Relaxed surfaces of BiCsLi2 (P63/mmc)

Miller indices refer to the conventional cell with roughly a = 4.9 Å, c = 13.0 Å. A slab's termination, or an adsorbate's site, needn't be the most stable one. Unless it was free, the lattice is the bulk crystal's, which may come from another functional.

A (10-12) slab (6 Bi, 6 Cs and 12 Li atoms), relaxed in r2SCAN+rVV10:
24
Lattice="4.8814 0 0 0 15.4903 0 0 0 26.1464" pbc="T T F"
Li 0 3.315 8.221
Li 2.441 11.2 8.318
Cs 0 15 9.108
Bi 2.441 3.14 9.477
Bi 0 11.033 9.593
Cs 0 6.721 9.944
Li 2.441 9.876 10.606
Li 0 2.649 10.899
Li 2.441 1.371 11.736
Li 0 9.625 12.089
Cs 2.441 12.795 12.496
Bi 0 0.823 13.073
Bi 2.441 8.568 13.073
Cs 2.441 4.341 13.651
Li 0 7.512 14.058
Li 2.441 0.275 14.41
Li 0 14.487 15.248
Li 2.441 7.261 15.54
Cs 0 10.416 16.203
Bi 0 6.103 16.553
Bi 2.441 13.996 16.669
Cs 0 2.136 17.038
Li 2.441 5.937 17.829
Li 0 13.821 17.925

A (10-10) slab (6 Bi, 6 Cs and 12 Li atoms), relaxed in r2SCAN+rVV10:
24
Lattice="4.8814 0 0 0 12.9794 0 0 0 27.653" pbc="T T F"
Cs 0 9.735 8.311
Li 0 0.47 8.397
Li 0 6.02 8.397
Bi 2.441 6.629 9.543
Bi 2.441 12.84 9.543
Cs 0 3.245 10.969
Li 0 6.85 11.033
Li 0 12.619 11.033
Li 2.441 0.277 12.394
Li 2.441 6.213 12.394
Cs 2.441 9.735 12.504
Bi 0 0 13.827
Bi 0 6.49 13.827
Cs 2.441 3.245 15.149
Li 2.441 6.766 15.259
Li 2.441 12.703 15.259
Li 0 0.361 16.62
Li 0 6.129 16.62
Cs 0 9.735 16.684
Bi 2.441 0.14 18.11
Bi 2.441 6.35 18.11
Cs 0 3.245 19.342
Li 0 6.959 19.256
Li 0 12.51 19.256

A (11-24) slab (12 Bi, 12 Cs and 24 Li atoms), relaxed in r2SCAN+rVV10:
48
Lattice="8.4548 0 0 0 16.2412 0 0 0 26.4857" pbc="T T F"
Li 5.939 1.696 8.2
Cs 0.882 6.299 8.231
Li 2.516 9.817 8.2
Cs 7.573 14.42 8.231
Li 2.564 1.875 8.275
Li 5.89 9.996 8.275
Bi 8.444 2.532 8.646
Bi 0.011 10.653 8.646
Bi 4.243 0.67 10.133
Bi 4.212 8.791 10.133
Li 1.349 0.576 10.243
Li 7.106 8.697 10.243
Cs 5.571 4.784 10.32
Cs 2.884 12.904 10.32
Li 7.063 1.045 10.613
Li 1.392 9.166 10.613
Li 2.79 7.138 12.004
Li 5.664 15.258 12.004
Cs 1.485 3.408 12.269
Bi 8.449 7.413 12.331
Cs 6.97 11.528 12.269
Bi 0.006 15.533 12.331
Li 5.629 7.655 12.394
Li 2.826 15.776 12.394
Li 7.054 5.755 14.092
Li 1.401 13.875 14.092
Cs 5.712 1.882 14.217
Bi 4.233 5.997 14.155
Cs 2.743 10.002 14.217
Bi 4.221 14.118 14.155
Li 1.437 6.272 14.482
Li 7.018 14.393 14.482
Li 2.835 4.244 15.872
Li 5.619 12.364 15.872
Cs 1.343 0.506 16.166
Li 5.576 4.713 16.243
Cs 7.112 8.626 16.166
Li 2.879 12.833 16.243
Bi 0.016 4.619 16.353
Bi 8.439 12.74 16.353
Bi 4.216 2.757 17.839
Bi 4.239 10.877 17.839
Li 6.792 3.414 18.21
Li 1.663 11.534 18.21
Li 1.711 3.593 18.286
Cs 3.346 7.111 18.254
Li 6.744 11.714 18.286
Cs 5.109 15.232 18.254

A (20-25) slab (14 Bi, 14 Cs and 28 Li atoms), relaxed in r2SCAN+rVV10 with the first 24 atoms held:
56
Lattice="4.8814 0 0 2.4407 33.4758 0 0 0 29.2193" pbc="T T F"
Cs 2.441 32.433 12.239
Bi 2.441 28.137 12.375
Cs 2.441 23.842 12.512
Li 2.441 19.774 12.834
Li 2.441 11.182 13.107
Bi 2.441 2.363 13.195
Li 4.881 27.02 13.283
Li 4.881 18.428 13.556
Cs 4.881 14.361 13.878
Bi 4.881 10.065 14.014
Cs 4.881 5.769 14.151
Li 4.881 1.701 14.473
Li 2.441 26.586 14.746
Bi 2.441 17.767 14.834
Li 2.441 8.947 14.922
Li 2.441 0.356 15.195
Cs 4.881 29.764 15.517
Bi 4.881 25.468 15.653
Cs 4.881 21.173 15.79
Li 4.881 17.105 16.112
Li 4.881 8.513 16.385
Bi 2.441 33.17 16.473
Li 2.441 24.351 16.561
Li 2.441 15.759 16.834
Li 2.441 31.244 7.904
Li 2.441 5.365 8.615
Cs 2.441 1.535 9.135
Bi 4.881 30.934 9.142
Cs 4.881 26.999 9.179
Li 4.881 13.151 9.539
Bi 4.881 5.009 9.82
Li 2.441 29.79 10.125
Li 2.441 20.732 10.243
Cs 2.441 8.533 10.735
Cs 2.441 16.833 10.73
Bi 2.441 12.88 10.791
Li 2.441 4.409 11.224
Bi 4.881 20.454 11.463
Li 4.881 29.383 11.596
Li 4.881 11.637 11.71
Li 4.881 3.051 11.926
Bi 2.441 7.218 17.211
Cs 2.441 11.589 17.318
Cs 2.441 3.077 17.437
Li 4.881 23.909 17.971
Li 4.881 32.54 17.966
Bi 4.881 15.118 18.177
Li 2.441 31.11 18.369
Li 4.881 6.883 18.46
Bi 2.441 22.586 18.806
Cs 2.441 18.654 18.972
Cs 2.441 27.018 19.094
Li 2.441 14.79 19.409
Bi 4.881 30.126 19.532
Li 4.881 22.314 20.074
Li 2.441 30.439 20.927

A (20-23) slab (12 Bi, 12 Cs and 24 Li atoms), relaxed in r2SCAN+rVV10 with the first 20 atoms held:
48
Lattice="4.8814 0 0 2.4407 28.8911 0 0 0 29.3576" pbc="T T F"
Cs 4.881 7.509 12.334
Li 2.441 10.78 12.363
Li 2.441 17.848 12.68
Bi 2.441 25.18 13.125
Li 4.881 3.621 13.571
Li 4.881 10.689 13.887
Cs 2.441 13.959 13.917
Bi 4.881 17.493 14.075
Cs 2.441 21.027 14.233
Li 4.881 24.297 14.263
Li 2.441 2.474 14.579
Bi 2.441 9.806 15.025
Li 2.441 17.139 15.47
Li 2.441 24.207 15.787
Cs 4.881 27.477 15.816
Bi 4.881 2.12 15.974
Cs 2.441 5.654 16.132
Li 4.881 8.924 16.162
Li 4.881 15.992 16.478
Bi 4.881 23.324 16.924
Li 2.441 27.118 8.014
Li 4.881 19.335 8.944
Bi 4.881 26.87 9.304
Li 2.441 11.881 9.978
Cs 4.881 15.694 10.248
Bi 2.441 19.258 10.215
Cs 4.881 22.92 10.174
Li 2.441 26.002 10.432
Li 4.881 4.157 10.894
Bi 4.881 11.867 11.281
Cs 4.881 0.481 11.471
Li 4.881 19.01 11.675
Li 4.881 26.068 11.972
Bi 2.441 4.162 12.215
Li 2.441 1.772 17.357
Li 2.441 8.809 17.625
Cs 4.881 12.027 17.853
Cs 4.881 19.173 17.887
Li 2.441 22.635 17.929
Bi 2.441 15.743 17.984
Li 4.881 0.732 18.388
Bi 4.881 7.868 18.83
Li 4.881 15.593 19.234
Cs 2.441 25.938 19.511
Cs 4.881 4.047 19.714
Bi 2.441 0.318 19.878
Li 2.441 7.894 20.107
Li 4.881 0.414 21.155

A (20-23) slab (18 Bi, 18 Cs and 36 Li atoms), relaxed in r2SCAN+rVV10 with the first 20 atoms held:
72
Lattice="4.8814 0 0 2.4407 28.8911 0 0 0 35.0551" pbc="T T F"
Li 2.441 17.139 15.47
Li 2.441 24.207 15.787
Cs 4.881 27.477 15.816
Bi 4.881 2.12 15.974
Cs 2.441 5.654 16.132
Li 4.881 8.924 16.162
Li 4.881 15.992 16.478
Bi 4.881 23.324 16.924
Li 2.441 1.765 17.369
Li 2.441 8.833 17.686
Cs 4.881 12.103 17.715
Bi 2.441 15.637 17.873
Cs 4.881 19.172 18.032
Li 2.441 22.442 18.061
Li 4.881 0.619 18.377
Bi 4.881 7.951 18.823
Li 4.881 15.283 19.268
Li 4.881 22.351 19.585
Cs 2.441 25.621 19.614
Bi 2.441 0.264 19.773
Li 2.441 27.139 8.062
Li 4.881 19.332 8.939
Bi 4.881 26.895 9.347
Li 2.441 11.813 10.029
Bi 2.441 19.233 10.203
Cs 4.881 22.927 10.195
Cs 4.881 15.702 10.261
Li 2.441 26.008 10.51
Li 4.881 4.19 10.926
Bi 4.881 11.838 11.324
Cs 4.881 0.487 11.509
Li 4.881 18.997 11.68
Li 4.881 26.045 12.016
Bi 2.441 4.256 12.234
Cs 4.881 7.637 12.163
Li 2.441 10.822 12.482
Li 2.441 17.855 12.689
Bi 2.441 25.129 13.174
Li 4.881 3.69 13.614
Cs 2.441 13.99 13.897
Li 4.881 10.751 13.952
Bi 4.881 17.515 14.105
Cs 2.441 21.075 14.17
Li 4.881 24.268 14.248
Li 2.441 2.455 14.498
Bi 2.441 9.865 15.115
Cs 4.881 3.807 19.775
Li 2.441 7.076 19.963
Li 2.441 14.192 20.285
Bi 2.441 21.525 20.761
Li 2.441 28.786 21.16
Cs 2.441 10.352 21.388
Li 4.881 7.033 21.456
Bi 4.881 13.798 21.695
Cs 2.441 17.391 21.792
Li 4.881 20.594 21.856
Li 4.881 27.589 22.141
Bi 2.441 6.135 22.766
Li 2.441 13.462 23.083
Li 2.441 20.5 23.345
Cs 2.441 1.918 23.534
Li 4.881 5.368 23.606
Cs 4.881 23.691 23.574
Bi 2.441 27.347 23.652
Li 4.881 12.367 24.089
Bi 4.881 19.486 24.509
Li 4.881 27.243 24.907
Cs 4.881 8.672 25.214
Cs 4.881 15.694 25.441
Bi 2.441 11.979 25.563
Li 2.441 19.496 25.792
Li 4.881 12.055 26.845

A (20-25) slab (14 Bi, 14 Cs and 28 Li atoms), relaxed in r2SCAN+rVV10 with the first 24 atoms held:
56
Lattice="4.8814 0 0 2.4407 33.4758 0 0 0 29.2193" pbc="T T F"
Cs 2.441 32.433 12.239
Bi 2.441 28.137 12.375
Cs 2.441 23.842 12.512
Li 2.441 19.774 12.834
Li 2.441 11.182 13.107
Bi 2.441 2.363 13.195
Li 4.881 27.02 13.283
Li 4.881 18.428 13.556
Cs 4.881 14.361 13.878
Bi 4.881 10.065 14.014
Cs 4.881 5.769 14.151
Li 4.881 1.701 14.473
Li 2.441 26.586 14.746
Bi 2.441 17.767 14.834
Li 2.441 8.947 14.922
Li 2.441 0.356 15.195
Cs 4.881 29.764 15.517
Bi 4.881 25.468 15.653
Cs 4.881 21.173 15.79
Li 4.881 17.105 16.112
Li 4.881 8.513 16.385
Bi 2.441 33.17 16.473
Li 2.441 24.351 16.561
Li 2.441 15.759 16.834
Li 2.441 31.436 8.006
Li 2.441 5.377 8.665
Cs 2.441 1.533 9.057
Bi 4.881 31.161 9.296
Li 4.881 13.169 9.548
Bi 4.881 5.107 9.913
Li 2.441 29.53 9.921
Li 2.441 20.766 10.251
Cs 2.441 8.56 10.702
Cs 2.441 16.881 10.709
Bi 2.441 12.89 10.812
Li 2.441 4.434 11.253
Li 4.881 29.09 11.298
Bi 4.881 20.39 11.484
Li 4.881 11.642 11.708
Li 4.881 3.049 11.908
Cs 2.441 3.339 17.149
Bi 2.441 7.262 17.267
Cs 2.441 11.633 17.3
Li 4.881 32.53 17.749
Li 4.881 23.869 17.943
Bi 4.881 15.122 18.199
Li 2.441 31.054 18.378
Li 4.881 6.944 18.52
Cs 2.441 18.67 18.938
Bi 2.441 22.652 18.882
Cs 2.441 26.874 18.906
Li 2.441 14.804 19.426
Bi 4.881 30.539 19.851
Li 4.881 22.37 20.133
Cs 4.881 0.234 20.588
Li 2.441 30.009 21

A (20-21) slab (10 Bi, 10 Cs and 20 Li atoms), relaxed in r2SCAN+rVV10 with the first 18 atoms held:
40
Lattice="4.8814 0 0 2.4407 26.3008 0 0 0 28.5495" pbc="T T F"
Li 4.881 5.789 12.015
Li 4.881 25.458 12.362
Bi 2.441 18.537 12.663
Li 4.881 11.615 12.963
Li 2.441 4.983 13.311
Cs 4.881 15.107 13.532
Bi 2.441 24.942 13.706
Cs 2.441 8.476 13.88
Li 4.881 18.6 14.101
Li 2.441 11.968 14.449
Bi 4.881 5.046 14.749
Li 4.881 24.425 15.05
Li 2.441 17.794 15.397
Cs 2.441 1.617 15.618
Bi 4.881 11.452 15.792
Cs 2.441 21.286 15.966
Li 2.441 5.11 16.187
Li 2.441 24.779 16.535
Li 2.441 25.393 8.258
Li 4.881 5.519 9.304
Bi 4.881 25.524 9.562
Cs 4.881 9.168 9.805
Li 4.881 12.859 10.526
Bi 2.441 5.989 10.559
Li 2.441 24.968 10.896
Cs 4.881 2.151 10.961
Li 4.881 18.245 11.395
Bi 2.441 12.053 11.593
Cs 4.881 21.984 11.575
Li 2.441 11.05 16.929
Bi 4.881 17.715 16.923
Li 4.881 4.293 17.461
Cs 2.441 14.611 17.589
Cs 4.881 7.74 17.874
Bi 4.881 24.434 18.02
Li 2.441 18.239 18.142
Bi 2.441 4.487 18.996
Li 2.441 23.61 19.039
Cs 4.881 0.978 19.63
Li 4.881 4.733 20.227

A (30-31) slab (16 Bi, 16 Cs and 32 Li atoms), relaxed in r2SCAN+rVV10 with the first 26 atoms held:
64
Lattice="4.8814 0 0 2.4407 39.1671 0 0 0 29.6885" pbc="T T F"
Cs 4.881 15.521 12.711
Li 2.441 5.399 13.03
Li 4.881 19.039 13.093
Bi 2.441 31.803 13.061
Cs 2.441 8.917 13.412
Li 4.881 24.907 13.73
Li 2.441 12.435 13.794
Bi 2.441 38.255 13.762
Cs 4.881 28.425 14.112
Li 2.441 18.303 14.431
Bi 4.881 5.539 14.462
Li 4.881 31.943 14.494
Cs 2.441 21.821 14.813
Li 4.881 37.81 15.131
Bi 4.881 11.991 15.163
Li 2.441 25.339 15.194
Cs 2.441 2.161 15.513
Li 2.441 31.206 15.831
Li 2.441 5.679 15.895
Bi 4.881 18.443 15.863
Cs 2.441 34.724 16.213
Li 2.441 11.547 16.532
Bi 4.881 24.895 16.564
Li 2.441 38.242 16.595
Cs 2.441 15.065 16.914
Li 4.881 4.943 17.232
Li 2.441 38.494 8.285
Li 4.881 5.749 9.015
Cs 4.881 9.405 9.32
Bi 4.881 38.655 9.581
Li 4.881 13.104 9.822
Bi 2.441 6.265 10.225
Li 4.881 18.528 10.402
Cs 4.881 22.259 10.728
Cs 4.881 2.521 10.887
Bi 2.441 12.433 10.92
Li 2.441 38.174 10.964
Li 4.881 25.997 11.225
Bi 2.441 19.05 11.63
Li 4.881 6.169 11.73
Li 4.881 31.465 11.809
Cs 4.881 35.22 11.803
Li 4.881 11.972 12.344
Bi 2.441 25.215 12.324
Li 4.881 38.73 12.392
Li 2.441 18.576 17.287
Bi 4.881 31.185 17.354
Cs 4.881 8.448 17.638
Li 2.441 24.577 17.734
Li 4.881 12.083 17.964
Bi 4.881 37.88 18.068
Cs 2.441 28.159 18.229
Li 2.441 31.809 18.542
Li 4.881 17.847 18.617
Bi 2.441 5.027 18.735
Cs 4.881 21.346 18.833
Li 2.441 37.167 19.147
Bi 2.441 11.812 19.455
Cs 4.881 1.708 19.554
Li 4.881 5.438 19.953
Bi 2.441 18.119 20.123
Li 4.881 10.991 20.497
Cs 4.881 14.682 21.007
Li 4.881 18.463 21.341

A (10-14) slab (8 Bi, 8 Cs and 16 Li atoms), relaxed in r2SCAN+rVV10 with the first 12 atoms held:
32
Lattice="4.8814 0 0 0 21.3166 0 0 0 26.2841" pbc="T T F"
Li 2.441 9.2 11.23
Bi 0 7.903 11.855
Bi 0 18.561 11.855
Li 2.441 6.606 12.48
Cs 0 12.114 12.713
Li 2.441 17.622 12.946
Li 0 16.147 13.338
Cs 2.441 0.338 13.571
Li 0 5.846 13.804
Bi 2.441 4.55 14.429
Bi 2.441 15.208 14.429
Li 0 3.253 15.054
Li 0 1.019 8.121
Li 0 11.905 8.15
Cs 2.441 7.388 8.45
Bi 2.441 11.312 9.285
Bi 2.441 0.92 9.504
Li 0 10.022 10.006
Cs 2.441 15.46 10.21
Li 0 20.944 10.372
Li 2.441 19.495 10.574
Cs 0 3.551 11.031
Cs 2.441 8.902 15.253
Li 0 14.274 15.71
Li 2.441 12.825 15.912
Cs 0 18.31 16.075
Li 2.441 2.43 16.278
Bi 0 11.532 16.78
Bi 0 1.14 16.999
Cs 0 5.065 17.834
Li 2.441 0.547 18.135
Li 2.441 11.434 18.163

A (30-32) slab (16 Bi, 16 Cs and 32 Li atoms), relaxed in r2SCAN+rVV10 with the first 28 atoms held:
64
Lattice="4.8814 0 0 0 39.8456 0 0 0 30.1504" pbc="T T F"
Cs 0 21.599 12.947
Cs 2.441 28.24 12.947
Li 2.441 4.56 13.573
Li 0 11.201 13.573
Bi 2.441 18.129 13.636
Bi 0 38.052 13.636
Li 0 25.057 13.698
Li 2.441 31.698 13.698
Cs 2.441 8.018 14.324
Cs 0 14.659 14.324
Bi 0 4.548 15.013
Bi 2.441 24.471 15.013
Li 0 30.825 14.951
Li 2.441 37.466 14.951
Li 2.441 11.476 15.075
Li 0 18.117 15.075
Cs 2.441 1.078 15.701
Cs 0 34.283 15.701
Li 2.441 17.244 16.328
Li 0 23.885 16.328
Bi 0 10.89 16.39
Bi 2.441 30.813 16.39
Li 2.441 4.536 16.452
Li 0 37.741 16.452
Cs 2.441 20.702 17.078
Cs 0 27.343 17.078
Li 0 3.663 17.705
Li 2.441 10.304 17.705
Li 0 38.81 8.216
Bi 2.441 38.877 9.54
Li 0 5.326 9.617
Li 2.441 25.565 9.652
Cs 0 8.941 10.291
Li 0 38.219 10.817
Bi 2.441 5.711 10.894
Bi 0 25.409 10.95
Li 2.441 31.455 10.988
Cs 0 1.883 11.066
Li 0 12.581 11.204
Cs 2.441 35.152 11.315
Bi 2.441 11.713 12.223
Li 2.441 24.734 12.204
Li 0 5.448 12.345
Li 0 17.904 12.342
Bi 0 31.865 12.279
Li 2.441 38.652 12.308
Bi 0 17.088 17.839
Li 2.441 24.234 17.804
Li 0 30.783 17.815
Bi 2.441 37.23 17.984
Cs 0 7.101 18.236
Cs 2.441 13.918 18.317
Li 0 36.689 18.977
Li 2.441 17.522 19.089
Li 2.441 29.923 19.058
Bi 2.441 3.722 19.242
Bi 0 23.77 19.273
Cs 0 0.371 19.737
Cs 2.441 33.344 19.666
Li 2.441 22.898 20.234
Li 0 4.034 20.484
Bi 0 30.011 20.601
Cs 2.441 26.516 21.074
Li 2.441 30.215 21.842

A (10-13) slab (8 Bi, 8 Cs and 16 Li atoms), relaxed in r2SCAN+rVV10 with the first 12 atoms held:
32
Lattice="4.8814 0 0 2.4407 18.1467 0 0 0 29.0251" pbc="T T F"
Li 4.881 2.462 12.315
Cs 2.441 16.528 12.268
Li 4.881 11.043 12.819
Bi 2.441 1.687 13.528
Li 2.441 10.478 14.237
Li 4.881 0.913 14.741
Cs 4.881 4.993 14.788
Bi 4.881 9.284 15.04
Cs 4.881 13.574 15.292
Li 4.881 17.654 15.338
Li 2.441 8.089 15.842
Bi 2.441 16.88 16.552
Li 2.441 15.837 7.985
Cs 2.441 1.212 9.331
Li 2.441 5.085 9.284
Bi 4.881 15.482 9.252
Li 2.441 13.805 9.782
Bi 4.881 4.693 10.508
Li 4.881 13.342 11.139
Cs 2.441 8.105 11.563
Li 2.441 3.918 11.777
Bi 2.441 12.387 12.257
Li 4.881 7.49 17.188
Cs 2.441 2.298 17.549
Li 4.881 16.124 17.757
Bi 2.441 6.206 18.034
Li 2.441 14.601 18.257
Cs 2.441 10.431 18.383
Li 4.881 5.797 19.245
Bi 4.881 13.962 19.69
Cs 2.441 17.055 20.677
Li 2.441 13.335 20.784
